Relaxed structures: amorphous Hf35Al31Si26Zr8 oxide

A learned potential made each cell by melting and quenching, and DFT then relaxed it at 0 K.

A cell of the glass, with its volume free (Al10Hf12O63Si9Zr3), relaxed in r2SCAN+rVV10:
97
Lattice="10.6223 0 0 0 10.6223 0 0 0 10.6223" pbc="T T T"
O 3.869 6.059 0.005
Si 2.293 8.69 0.032
O 9.592 10.602 0.151
O 3.871 9.019 0.373
Si 7.778 5.76 0.587
Hf 0.414 6.583 0.684
O 7.782 4.112 0.769
Hf 3.214 0.602 0.932
O 7.907 1.738 1.027
Si 8.997 3.008 0.986
Zr 3.565 4.417 1.068
O 1.395 4.929 1.081
O 6.423 9.503 1.055
O 9.17 6.274 1.218
O 6.52 6.524 1.188
O 1.544 8.219 1.408
Hf 8.23 10.296 1.546
O 3.344 2.39 1.707
Zr 5.235 7.884 1.878
O 1.421 0.771 2.097
O 10.015 3.333 2.167
O 9.649 9.187 2.332
O 4.747 4.695 2.567
Al 0.602 4.496 2.724
O 3.598 7.249 2.748
O 4.195 10.573 2.665
O 0.686 6.398 2.972
Al 1.996 7.695 3.078
Al 2.21 2.099 3.156
O 2.119 3.879 3.343
Hf 0.119 10.46 3.421
O 8.721 0.566 3.465
O 5.965 8.183 3.736
O 6.307 1.202 3.758
O 1.558 9.143 3.938
Si 4.758 0.761 3.954
O 3.735 2.032 4.192
Hf 4.144 4.125 4.33
O 1.018 1.58 4.408
O 8.318 2.922 4.353
Si 7.744 1.399 4.504
O 10.253 4.713 4.462
Al 0.138 6.373 4.662
O 4.7 6.126 5.033
Si 5.511 7.556 5.137
O 1.719 7.092 5.193
O 9.674 7.579 5.189
O 5.707 3.503 5.3
Si 9.294 3.712 5.35
O 4.729 10.603 5.364
O 10.547 10.159 5.509
Al 1.175 8.86 5.706
O 2.854 4.715 5.832
O 4.122 8.247 5.914
Al 3.206 6.497 5.988
O 7.811 1.07 6.086
Hf 0.767 1.198 6.341
O 10.218 2.835 6.342
O 6.627 7.528 6.256
O 8.34 4.529 6.405
Si 3.93 9.814 6.506
O 2.305 10.056 6.469
Si 9.429 7.988 6.739
Hf 6.41 3.85 7.051
O 8.543 9.23 7.116
Al 2.025 4.123 7.232
O 2.195 2.324 7.322
O 0.566 5.118 7.348
O 0.408 8.084 7.258
O 8.873 6.689 7.549
Al 8.337 0.265 7.593
O 2.82 6.647 7.698
O 5.558 5.422 7.919
O 10.114 0.755 8.027
O 5.446 2.41 7.992
O 4.491 10.161 7.95
Al 1.091 6.705 8.25
Hf 6.882 7.167 8.231
Hf 9.288 4.815 8.35
O 7.776 3.382 8.617
O 3.104 4.335 8.647
O 7.164 0.575 8.947
Hf 3.66 2.41 8.909
Al 4.102 6.071 8.884
O 5.046 7.705 8.935
O 7.339 8.674 9.346
O 10.53 5.95 9.484
O 7.819 5.827 9.57
Hf 5.639 9.626 9.591
O 1.638 7.565 9.733
Hf 0.26 1.038 9.862
Zr 6.587 2.315 9.919
O 2.148 1.906 10.113
O 4.8 0.921 10.237
O 9.887 2.831 10.219
O 1.784 10.155 10.234
O 4.892 3.43 10.344

A cell of the glass, with its volume free (Al12Hf12O66Si9Zr3), relaxed in r2SCAN+rVV10:
102
Lattice="10.8418 0 0 0 10.8418 0 0 0 10.8418" pbc="T T T"
O 6.318 5.798 0.174
O 5.118 3.411 0.398
Al 0.896 7.319 0.425
O 0.417 0.349 0.51
O 1.329 5.681 0.507
Al 7.77 0.447 0.589
O 0.556 3.041 0.746
Zr 8.23 6.031 0.709
O 8.527 9.758 0.773
O 3.165 1.264 0.919
O 10.036 7.491 0.876
Si 1.644 4.221 1.076
O 2.048 8.361 1.15
O 8.954 1.786 1.26
Hf 5.047 1.516 1.459
Al 5.846 4.611 1.534
Si 9.063 8.575 1.68
O 7.638 4.383 1.814
O 6.884 0.842 2.129
O 7.914 7.518 2.082
O 5.011 5.903 2.324
Zr 0.453 0.094 2.361
O 2.055 4.334 2.674
Si 2.433 8.345 2.685
Hf 7.886 2.596 2.793
O 5.706 3.116 2.754
O 10.051 9.234 2.839
O 4.037 8.281 3.132
O 4.238 0.804 3.298
O 1.239 1.749 3.326
O 2.034 9.842 3.254
Si 4.832 6.853 3.553
O 1.735 7.185 3.561
O 9.447 3.359 3.774
Al 2.875 1.78 3.859
O 9.938 0.609 3.969
O 6.054 7.385 4.429
O 7.795 9.439 4.402
O 7.123 1.894 4.541
O 3.658 3.188 4.494
Al 9.515 9.842 4.545
Al 5.488 2.823 4.561
Hf 2.295 4.911 4.748
O 4.061 5.957 4.678
Hf 3.73 10.123 4.7
Hf 10.683 2.319 4.765
O 0.11 5.921 4.97
O 8.49 6.905 4.963
Si 7.335 8.041 5.092
Al 1.07 7.532 5.167
O 6.194 4.275 5.291
O 10.643 8.757 5.448
O 2.742 0.877 5.452
O 5.453 10.019 5.478
O 2.783 8.628 5.677
O 1.354 3.379 5.819
Si 9.563 6.016 5.797
Hf 6.915 0.437 5.892
O 5.224 1.798 6.125
O 8.975 4.608 6.27
Al 5.078 5.37 6.255
O 2.041 6.474 6.307
O 8.958 10.493 6.292
Al 7.419 3.922 6.586
O 3.628 4.417 6.612
O 10.349 1.864 6.709
O 7.209 8.336 6.701
Hf 3.444 2.484 6.778
Si 3.187 7.533 6.902
O 4.685 6.926 7.044
Al 9.805 8.822 7.095
O 7.59 2.22 7.202
O 9.859 6.996 7.16
O 6.442 5.078 7.546
Al 0.576 2.973 7.659
O 0.184 9.876 7.918
O 6.649 10.739 7.909
Hf 9.607 0.509 8.117
Si 7.102 9.162 8.149
O 2.112 2.303 8.246
O 2.805 8.257 8.238
O 0.089 4.527 8.257
O 8.704 9.278 8.492
O 4.633 2.722 8.801
Al 1.524 9.183 8.894
Hf 6.607 1.909 9.015
Zr 10.2 6.095 9.076
Hf 6.081 6.345 9.088
O 6.151 8.348 9.124
O 10.713 1.97 9.151
O 4.35 5.329 9.431
O 8.207 6.486 9.451
O 2.237 10.607 9.518
O 0.621 7.724 9.565
O 8.451 0.946 9.728
O 7.674 3.354 9.776
Si 4.157 3.846 9.949
Hf 1.811 1.453 10.297
Hf 9.532 2.881 10.539
O 6.092 0.813 10.656
O 2.691 3.625 10.659
O 9.724 4.894 10.731

A cell of the glass, with its volume free (Al10Hf12O63Si9Zr3), relaxed in r2SCAN+rVV10:
97
Lattice="10.4204 0 0 0 10.4204 0 0 0 10.4204" pbc="T T T"
O 5.589 2.581 0.25
O 5.738 10.211 0.314
O 8.974 0.016 0.61
Hf 3.413 9.616 0.601
Si 6.234 8.687 0.66
O 2.375 3.379 0.816
O 4.806 7.884 0.762
O 1.357 9.901 0.905
O 0.564 6.025 0.998
O 3.678 5.554 1.083
O 8.186 6.145 1.159
O 9.416 3.362 1.474
Al 0.72 2.983 1.583
Al 6.662 5.333 1.564
O 2.62 7.984 1.768
O 7.395 1.483 1.892
Al 9.651 6.404 2.045
Hf 5.274 1.887 2.088
Si 2.97 4.435 2.128
O 7.041 8.765 2.098
Al 8.633 9.573 2.09
Al 1.155 8.75 2.203
O 4.052 0.256 2.253
O 9.891 8.196 2.258
Si 8.204 2.851 2.393
O 6.881 3.812 2.364
Al 4.021 6.979 2.368
O 0.87 1.545 2.512
O 5.755 6.31 2.684
O 1.473 4.118 2.838
O 4.087 3.381 2.862
O 3.127 5.721 3.369
O 9.837 5.514 3.546
O 4.477 8.312 3.551
O 8.958 10.323 3.592
O 1.271 9.692 3.692
Si 1.33 0.904 3.874
O 8.823 2.932 3.9
O 5.497 1.447 4.035
Hf 6.421 7.661 4.077
O 2.846 1.205 4.401
Hf 4.321 10.114 4.448
Si 9.111 4.408 4.53
O 8.349 7.793 4.508
Hf 1.521 5.365 4.577
O 0.955 7.457 4.686
Zr 9.784 9.079 4.773
Zr 4.243 2.803 5.051
O 7.746 4.959 5.066
O 0.409 1.163 5.185
O 5.963 9.207 5.38
O 2.423 3.657 5.458
O 10.344 4.289 5.601
O 5.939 6.659 5.764
Si 1.963 7.758 5.985
O 2.977 9.082 6.038
O 2.561 6.288 6.122
O 4.515 1.084 6.235
Al 6.544 5.086 6.251
O 7.208 1.027 6.407
Hf 0.925 2.639 6.448
O 5.377 3.79 6.39
O 9.317 9.849 6.632
O 0.918 8.313 7.128
Si 5.78 0.767 7.185
Si 8.577 0.767 7.232
Hf 6.22 8.085 7.234
O 9.518 2.092 7.45
O 2.208 1.465 7.489
O 8.176 7.684 7.671
O 7.198 5.057 7.895
O 5.421 9.771 7.878
Hf 2.312 9.895 8.004
Al 9.752 8.659 8.073
O 0.992 3.567 8.275
O 5.097 6.859 8.275
O 5.874 1.759 8.455
O 8.152 0.159 8.666
O 0.423 9.989 8.81
Zr 5.868 3.759 8.914
O 3.878 4.166 8.977
Al 9.753 3.188 9.06
O 1.843 6.093 9.126
Hf 2.487 2.682 9.298
O 3.091 8.504 9.269
O 9.676 5.013 9.358
Hf 7.954 6.315 9.367
O 8.037 2.891 9.527
O 9.902 7.453 9.451
Hf 3.726 6.434 9.606
O 3.019 0.697 9.678
Si 0.412 6.138 9.819
O 7.102 8.075 9.909
Hf 7.249 1.179 10.153
O 0.419 2.091 10.189
O 6.231 5.313 10.268
Al 0.159 0.327 10.381

A cell of the glass, with its volume free (Al12Hf13O66Si9Zr2), relaxed in r2SCAN+rVV10:
102
Lattice="11.0397 0 0 0 11.0397 0 0 0 11.0397" pbc="T T T"
Al 6.905 0.467 0.068
O 4.39 3.337 0.16
O 8.649 0.739 0.256
O 6.761 2.252 0.272
Si 6.664 5.584 0.252
O 0.026 10.945 0.284
O 1.943 3.843 0.453
Al 3.53 4.855 0.481
Hf 1.149 7.284 0.493
O 6.976 7.086 0.669
Al 0.141 4.104 0.963
O 2.228 9.311 0.997
Si 5.602 3.073 1.129
O 6.444 10.234 1.086
Si 9.885 0.372 1.216
O 9.357 3.901 1.238
O 10.386 7.877 1.247
O 6.428 4.515 1.541
O 4.35 8.258 2.01
Hf 6.384 8.504 2.025
O 3.866 5.259 2.145
O 10.122 1.583 2.283
O 1.58 6.692 2.339
O 5.19 2.272 2.428
Al 3.265 9.618 2.43
O 9.76 10.222 2.401
Si 9.717 8.538 2.534
O 0.247 4.045 2.721
O 8.21 8.207 2.887
O 3.658 0.189 2.962
Al 9.521 3.393 2.986
O 7.719 3.047 3.244
O 5.97 6.67 3.258
Hf 3.616 6.753 3.311
O 9.148 5.232 3.446
Si 4.414 1.474 3.62
Hf 7.159 5.019 3.597
Hf 0.183 5.843 3.608
O 2.559 8.673 3.738
O 10.632 8.061 3.838
O 5.954 9.207 4.033
Zr 10.06 0.642 4.148
O 3.472 2.55 4.403
O 2.062 5.352 4.378
O 5.674 1.024 4.586
O 9.672 2.508 4.624
O 8.24 0.237 4.758
Al 6.294 7.604 4.849
O 0.615 10.809 4.784
Hf 1.125 8.942 5.037
Hf 7.509 2.284 5.138
Al 2.759 3.892 5.206
O 6.335 4.002 5.232
O 4.587 7.116 5.24
O 7.417 6.219 5.306
O 10.669 5.937 5.553
Hf 6.566 10.386 5.584
O 7.572 8.594 5.912
O 1.188 3.702 6.09
O 1.925 7.258 6.089
Hf 9.073 7.17 6.249
Al 1.27 5.559 6.323
O 3.179 5.015 6.57
O 2.352 9.662 6.568
O 8.382 3.454 6.695
Al 3.753 6.675 6.709
O 10.66 8.484 6.659
O 6.958 1.077 6.765
O 2.386 1.356 7.145
Hf 6.753 4.965 7.115
O 5.466 9.947 7.226
Al 1.14 2.53 7.345
O 10.555 1.916 7.405
Si 2.379 10.888 7.615
O 8.332 6.158 7.69
Si 9.319 2.809 7.843
O 5.301 6.314 7.787
Hf 1.187 8.206 7.924
O 0.693 6.097 8.017
O 6.073 3.427 8.14
O 3.143 7.592 8.173
Al 6.624 1.803 8.292
O 1.06 10.417 8.467
Si 5.13 10.186 8.764
O 3.534 10.623 8.808
O 8.319 1.98 8.879
O 1.379 3.48 8.918
O 9.768 3.987 8.907
Al 0.199 4.936 9.187
O 6.083 0.402 9.416
Hf 4.495 7.101 9.516
O 5.262 8.911 9.74
O 0.979 8.428 9.901
O 7.671 4.791 10.326
O 2.243 1.321 10.376
Si 1.496 2.704 10.399
Zr 1.654 10.426 10.471
Hf 8.667 3.123 10.647
O 5.191 5.599 10.616
O 2.87 6.385 10.704
O 10.947 2.674 10.859
O 0.144 5.541 10.851

A cell of the glass, with its volume free (Al10Hf12O63Si9Zr3), relaxed in r2SCAN+rVV10:
97
Lattice="10.7058 0 0 0 10.7058 0 0 0 10.7058" pbc="T T T"
O 2.796 0.246 0.032
O 0.168 3.378 0.061
O 8.569 1.823 0.223
O 1.071 9.374 0.229
Al 10.358 1.766 0.318
O 0.143 6.358 0.256
O 5.603 1.398 0.441
Zr 4.228 7.357 0.458
O 9.156 8.191 0.52
Al 3.891 1.464 0.712
O 6.368 3.739 0.952
O 5.535 8.71 1.06
Si 5.834 5.2 1.372
Zr 9.028 6.313 1.529
O 0.331 0.832 1.641
O 2.719 7.953 1.609
Zr 7.057 1.901 1.779
Hf 2.024 10.166 2.027
O 4.413 5.583 2.078
O 6.953 6.141 2.076
O 3.039 1.726 2.2
O 9.649 4.736 2.527
Si 5.474 9.468 2.517
O 3.972 10.089 2.581
O 1.388 5.536 2.755
O 6.662 10.637 2.753
O 8.651 1.727 3.033
Al 1.941 7.152 2.971
Al 10.427 1.329 3.268
O 0.834 8.507 3.261
O 6.065 2.743 3.351
O 0.689 2.906 3.444
Si 0.301 4.51 3.392
O 8.69 7.323 3.411
O 5.705 8.296 3.649
O 1.428 0.424 3.837
Al 4.103 5.464 3.818
Al 6.908 6.968 3.801
O 9.696 10.475 3.823
Al 7.983 0.266 4.052
Hf 2.729 2.284 4.087
O 3.23 6.969 4.187
O 3.305 4.082 4.397
O 5.777 5.618 4.365
Hf 9.887 8.618 4.499
O 4.371 1.492 4.917
Si 5.791 2.204 4.85
O 0.102 4.95 4.93
O 7.893 9.409 4.955
O 7.126 1.293 5.303
O 2.965 9.804 5.36
Si 1.65 10.682 5.422
O 7.206 7.101 5.708
Hf 3.926 8.162 5.712
O 9.781 2.046 5.792
O 1.741 1.48 6.026
O 5.999 3.33 6.04
O 0.386 9.864 6.032
O 8.207 4.619 6.186
O 10.337 7.537 6.173
Si 7.105 8.698 6.196
Hf 6.252 5.305 6.332
O 5.561 9.054 6.402
Hf 10.03 5.557 6.59
Hf 8.133 2.601 6.698
O 4.517 6.374 6.752
O 2.303 7.758 6.929
Al 0.75 8.65 7.362
O 8.055 8.964 7.425
Hf 0.209 1.841 7.512
O 0.978 5.655 7.785
O 9.987 3.647 7.88
O 8.991 1.222 8.044
Hf 2.943 6.2 8.076
O 1.761 9.969 8.274
O 1.806 2.753 8.378
O 4.082 4.238 8.354
O 6.693 4.949 8.421
O 9.129 6.104 8.439
O 6.812 2.374 8.621
O 10.416 8.462 8.848
Si 2.814 3.602 9.223
Si 7.745 5.889 9.255
Hf 8.306 8.77 9.348
Al 7.878 1.203 9.411
O 3.39 7.525 9.435
O 7.008 7.296 9.507
O 0.348 0.889 9.616
Hf 0.052 4.86 9.576
Hf 5.629 3.575 9.656
O 2.188 4.986 9.795
Si 1.539 10.471 9.764
O 7.414 10.343 9.865
O 3.733 2.858 10.331
Al 0.06 8.035 10.518
O 8.358 5.196 10.597
O 5.331 5.601 10.564

A cell of the glass, with its volume free (Al10Hf12O63Si9Zr3), relaxed in r2SCAN+rVV10:
97
Lattice="10.6181 0 0 0 10.6181 0 0 0 10.6181" pbc="T T T"
O 7.919 2.996 0.011
O 2.816 1.399 0.189
O 2.443 3.895 0.171
O 5.579 2.223 0.343
Si 3.748 6.075 0.347
Si 1.873 8.149 0.668
Al 3.951 10.583 0.701
Hf 6.514 8.189 0.895
O 2.43 6.663 1.041
O 0.362 8.31 1.178
O 2.96 9.206 1.248
O 10.235 2.857 1.348
O 4.381 5.011 1.39
Hf 3.716 2.945 1.544
O 5.324 9.659 1.514
O 8.66 0.274 1.641
O 0.665 0.283 1.654
Zr 7.301 1.568 1.746
O 8.066 8.368 2.129
O 6.087 6.825 2.346
O 3.757 0.725 2.37
Zr 9.885 9.395 2.447
O 2.282 2.798 2.8
Si 9.88 3.157 2.941
O 5.257 3.406 2.92
Al 4.028 9.56 2.883
Al 5.311 5.302 2.955
O 8.235 2.895 3.053
Zr 1.836 0.875 3.224
O 10.228 4.701 3.17
O 6.489 0.911 3.377
Hf 7.724 6.927 3.698
O 9.85 7.627 3.662
O 2.458 9.304 3.681
O 10.584 2.132 3.996
O 6.819 5.058 3.956
Al 10.409 6.056 4.191
O 5.113 9.575 4.248
O 0.13 10.186 4.196
O 4.271 5.945 4.292
Hf 6.488 3.086 4.541
Si 5.894 0.362 4.861
O 4.821 1.593 4.995
O 1.172 6.457 5.117
O 6.889 7.8 5.116
O 2.247 1.044 5.183
O 8.903 5.901 5.174
Hf 1.436 8.537 5.27
O 7.239 1.37 5.55
Hf 0.273 1.09 5.785
O 4.941 3.817 5.819
Si 4.203 5.276 5.754
Hf 5.152 8.256 5.989
O 3.176 8.389 6.097
Hf 3.435 2.342 6.319
O 7.739 3.695 6.33
O 2.761 4.846 6.344
O 5.942 10.13 6.304
Si 8.593 5.07 6.525
O 0.609 9.893 6.641
O 1.398 2.473 6.839
O 5.016 6.247 6.804
O 10.175 4.732 6.909
Al 1.246 5.757 6.858
Al 7.888 1.855 7.112
O 9.627 2.026 7.094
O 0.868 7.411 7.372
O 4.116 0.858 7.46
O 7.933 5.991 7.714
Al 0.191 3.297 7.804
O 8.027 10.597 7.851
O 5.644 8.373 8.037
Hf 5.879 10.39 8.286
O 1.369 4.682 8.417
O 6.665 1.973 8.482
O 3.371 2.91 8.534
Hf 0.669 9.065 8.48
Hf 5.734 6.36 8.768
O 1.617 0.354 8.934
O 9.288 8.33 8.857
Al 3.241 1.099 8.998
Si 2.673 4.208 9.238
Al 8.755 6.615 9.189
Si 8.571 9.819 9.173
O 6.067 4.442 9.316
O 3.664 5.549 9.359
O 10.487 2.782 9.468
O 1.972 8.291 9.691
O 4.45 10.537 9.674
O 9.944 10.482 9.735
Si 6.49 2.978 9.788
O 7.255 7.013 9.984
O 7.193 9.749 10.036
O 9.554 5.402 10.079
Hf 0.668 1.236 10.541
O 4.862 7.196 10.547
Al 9.541 3.782 10.591
